Relaxed structures: Fd-3m Si(100) on Pnnm OsP2(101)

5 cells of Si(100) on 2 of OsP2(101), with [031] along [11-1]; the film is strained by −2.9% and −3.3% in the plane and +2.8% along its normal. The learned potential PET-MAD placed the film on the substrate, for up to three pairs of terminations. DFT then relaxed up to 6 Å on each side of the interface, with the rest of the substrate held and the rest of the film rigid, and the same atoms of each slab alone.

The interface (H10Os36P72Si85), relaxed in r2SCAN+rVV10:
203
Lattice="5.8719 5.8946 0 -5.8719 5.8946 0 0 0 60.48" pbc="T T F"
P -0.726 3.721 7.134
P -3.664 5.129 7.129
P 2.208 5.129 7.129
P -0.726 9.616 7.134
Os -2.878 3.023 7.538
Os 2.994 3.023 7.538
Os 0.06 5.828 7.54
Os 0.06 11.723 7.54
P 0.787 2.197 7.644
P -2.147 6.655 7.645
P 3.725 6.655 7.645
P 0.787 8.091 7.644
P -2.217 3.693 9.566
P 3.655 3.693 9.566
P 0.72 5.153 9.567
P 0.72 11.048 9.567
Os 1.428 2.942 9.983
Os -1.505 5.903 9.985
Os 4.367 5.903 9.985
Os 1.428 8.837 9.983
P -0.774 2.198 10.377
P -3.706 6.647 10.376
P 2.166 6.647 10.376
P -0.774 8.093 10.377
P -3.682 3.696 12.075
P 2.19 3.696 12.075
P -0.746 5.146 12.075
P 5.126 5.146 12.075
Os -0.029 2.947 12.489
Os -2.964 5.895 12.489
Os 2.908 5.895 12.489
Os -0.029 8.842 12.489
P 0.689 0.748 12.902
P 0.689 6.643 12.902
P -2.247 8.094 12.902
P 3.625 8.094 12.902
P 0.727 3.696 14.615
P -2.209 5.146 14.615
P 3.663 5.146 14.615
P 0.727 9.59 14.615
Os -1.492 2.947 15.028
Os -4.428 5.895 15.028
Os 1.444 5.895 15.028
Os -1.492 8.842 15.028
P 2.162 2.199 15.442
P -0.774 6.643 15.442
P 5.098 6.643 15.442
P 2.162 8.094 15.442
P -0.736 3.696 17.155
P -3.672 5.146 17.155
P 2.2 5.146 17.155
P -0.736 9.59 17.155
Os 2.917 2.947 17.568
Os -0.019 5.895 17.568
Os 5.853 5.895 17.568
Os 2.917 8.842 17.568
P 0.698 2.199 17.982
P -2.238 6.643 17.982
P 3.634 6.643 17.982
P 0.698 8.094 17.982
P -2.2 3.696 19.695
P 3.672 3.696 19.695
P 0.736 5.146 19.695
P 0.736 11.041 19.695
Os 1.454 2.947 20.108
Os -1.482 5.895 20.108
Os 4.39 5.895 20.108
Os 1.454 8.842 20.108
P -0.765 2.199 20.521
P -3.701 6.643 20.521
P 2.171 6.643 20.521
P -0.765 8.094 20.521
P -3.663 3.696 22.235
P 2.209 3.696 22.235
P -0.727 5.146 22.235
P -0.727 11.041 22.235
Os -0.01 2.947 22.648
Os -2.946 5.895 22.648
Os 2.926 5.895 22.648
Os -0.01 8.842 22.648
P 0.708 0.748 23.061
P 0.708 6.643 23.061
P -2.228 8.094 23.061
P 3.644 8.094 23.061
P 0.723 3.708 24.774
P -2.197 5.145 24.796
P 3.686 5.155 24.768
P 0.737 9.596 24.769
Os -1.467 2.949 25.2
Os -4.421 5.896 25.203
Os 1.436 5.904 25.17
Os -1.478 8.86 25.164
P 2.176 2.201 25.554
P -0.732 6.647 25.631
P 2.153 8.101 25.589
P 5.121 6.645 25.653
P 2.215 5.124 27.264
P -0.766 9.574 27.295
P -0.805 3.723 27.405
P -3.705 5.095 27.388
Os 2.909 2.932 27.581
Os 2.914 8.823 27.658
Os -0.051 5.931 27.82
Os 0.005 11.776 27.834
P -2.242 6.679 28.012
P 0.75 2.279 28.052
P 3.578 6.638 28.219
P 0.653 8.218 28.249
Si 2.133 5.486 29.625
Si -0.045 10.048 29.707
Si 0.673 1.18 29.941
Si -2.462 3.401 29.95
Si -1.575 5.613 29.97
Si 3.841 4.432 30.949
Si -0.932 2.208 31.244
Si 0.406 5.796 31.208
Si -3.213 6.85 31.173
Si 1.541 9.454 31.303
Si 4.311 6.251 32.488
Si -2.615 8.678 32.479
Si -0.173 3.959 32.585
Si 0.895 7.61 32.563
Si -3.783 5.235 32.734
Si -0.884 8.121 33.948
Si 1.557 3.375 33.972
Si -1.968 4.569 33.982
Si -5.646 5.782 33.97
Si 2.636 6.924 33.955
Si 0.902 1.628 35.354
Si -2.621 2.807 35.354
Si 2.076 5.165 35.354
Si -1.447 6.344 35.354
Si -0.272 9.881 35.354
Si -0.86 2.218 36.75
Si 3.838 4.576 36.75
Si 0.315 5.755 36.75
Si -3.208 6.934 36.75
Si 1.489 9.291 36.75
Si -0.272 3.986 38.145
Si -3.795 5.165 38.145
Si 4.425 6.344 38.145
Si 0.902 7.523 38.145
Si -2.621 8.702 38.145
Si 1.489 3.397 39.54
Si -2.034 4.576 39.54
Si -5.557 5.755 39.54
Si 2.664 6.934 39.54
Si -0.86 8.112 39.54
Si 0.902 1.628 40.935
Si -2.621 2.807 40.935
Si 2.076 5.165 40.935
Si -1.447 6.344 40.935
Si -0.272 9.881 40.935
Si -0.86 2.218 42.331
Si 3.838 4.576 42.331
Si 0.315 5.755 42.331
Si -3.208 6.934 42.331
Si 1.489 9.291 42.331
Si -0.272 3.986 43.726
Si -3.795 5.165 43.726
Si 4.425 6.344 43.726
Si 0.902 7.523 43.726
Si -2.621 8.702 43.726
Si 1.489 3.397 45.121
Si -2.034 4.576 45.121
Si -5.557 5.755 45.121
Si 2.664 6.934 45.121
Si -0.86 8.112 45.121
Si 0.902 1.628 46.516
Si -2.621 2.807 46.516
Si 2.076 5.165 46.516
Si -1.447 6.344 46.516
Si -0.272 9.881 46.516
Si -0.858 2.219 47.908
Si 3.839 4.577 47.908
Si 0.316 5.756 47.908
Si -3.207 6.935 47.908
Si 1.491 9.292 47.908
Si -0.241 3.977 49.298
Si -3.764 5.156 49.298
Si 4.457 6.335 49.298
Si 0.933 7.514 49.298
Si -2.59 8.693 49.298
Si 1.524 3.389 50.688
Si -1.999 4.568 50.688
Si -5.522 5.747 50.688
Si 2.698 6.926 50.688
Si -0.825 8.105 50.688
Si 0.619 1.727 52.014
Si 1.794 5.263 52.014
Si -1.73 6.442 52.014
Si 2.968 8.8 52.014
Si -0.555 9.979 52.014
H -0.781 2.192 52.192
H 3.916 4.55 52.192
H 0.393 5.729 52.192
H -3.13 6.908 52.192
H 1.568 9.266 52.192
H 1.094 1.571 53.411
H -2.429 2.75 53.411
H 2.268 5.108 53.411
H -1.255 6.287 53.411
H -0.081 9.823 53.411

The strained slab of Fd-3m Si(100) alone (H10Si85), relaxed in r2SCAN+rVV10:
95
Lattice="5.8719 5.8946 0 -5.8719 5.8946 0 0 0 38.4" pbc="T T F"
Si -0.938 6.898 7.36
Si 3.369 8.083 7.371
Si 0.181 10.09 7.493
Si 2.673 5.991 8.122
Si -4.967 6.356 8.052
Si -0.675 1.976 8.84
Si 0.48 5.711 8.826
Si -2.781 6.647 8.819
Si 4.223 4.462 8.913
Si 1.831 9.112 8.868
Si 0.045 3.807 10.157
Si -2.356 8.534 10.196
Si -3.373 4.927 10.304
Si 1.15 7.431 10.318
Si 4.754 6.178 10.415
Si 1.773 3.225 11.628
Si -1.635 4.367 11.693
Si -5.17 5.546 11.691
Si 2.928 6.779 11.702
Si -0.63 7.953 11.68
Si 1.214 1.448 13.066
Si -2.309 2.627 13.066
Si 2.389 4.985 13.066
Si -1.135 6.164 13.066
Si 0.04 9.701 13.066
Si -0.547 2.038 14.461
Si 4.15 4.396 14.461
Si 0.627 5.575 14.461
Si -2.896 6.754 14.461
Si 1.801 9.112 14.461
Si 0.04 3.806 15.857
Si -3.483 4.985 15.857
Si 4.737 6.164 15.857
Si 1.214 7.343 15.857
Si -2.309 8.522 15.857
Si 1.801 3.217 17.252
Si -1.722 4.396 17.252
Si -5.245 5.575 17.252
Si 2.976 6.754 17.252
Si -0.547 7.933 17.252
Si 1.214 1.448 18.647
Si -2.309 2.627 18.647
Si 2.389 4.985 18.647
Si -1.135 6.164 18.647
Si 0.04 9.701 18.647
Si -0.547 2.038 20.042
Si 4.15 4.396 20.042
Si 0.627 5.575 20.042
Si -2.896 6.754 20.042
Si 1.801 9.112 20.042
Si 0.04 3.806 21.438
Si -3.483 4.985 21.438
Si 4.737 6.164 21.438
Si 1.214 7.343 21.438
Si -2.309 8.522 21.438
Si 1.801 3.217 22.833
Si -1.722 4.396 22.833
Si -5.245 5.575 22.833
Si 2.976 6.754 22.833
Si -0.547 7.933 22.833
Si 1.214 1.448 24.228
Si -2.309 2.627 24.228
Si 2.389 4.985 24.228
Si -1.135 6.164 24.228
Si 0.04 9.701 24.228
Si -0.546 2.039 25.62
Si 4.152 4.397 25.62
Si 0.628 5.576 25.62
Si -2.895 6.755 25.62
Si 1.803 9.113 25.62
Si 0.071 3.798 27.01
Si -3.452 4.977 27.01
Si 4.769 6.155 27.01
Si 1.246 7.334 27.01
Si -2.277 8.513 27.01
Si 1.836 3.21 28.4
Si -1.687 4.389 28.4
Si -5.21 5.568 28.4
Si 3.01 6.746 28.4
Si -0.513 7.925 28.4
Si 0.931 1.547 29.726
Si -2.592 2.726 29.726
Si 2.106 5.084 29.726
Si -1.417 6.263 29.726
Si -0.243 9.799 29.726
H -0.469 2.012 29.903
H 4.229 4.37 29.903
H 0.705 5.549 29.903
H -2.818 6.728 29.903
H 1.88 9.086 29.903
H -2.117 2.57 31.123
H 2.58 4.928 31.123
H -0.943 6.107 31.123
H -4.466 7.286 31.123
H 0.232 9.643 31.123
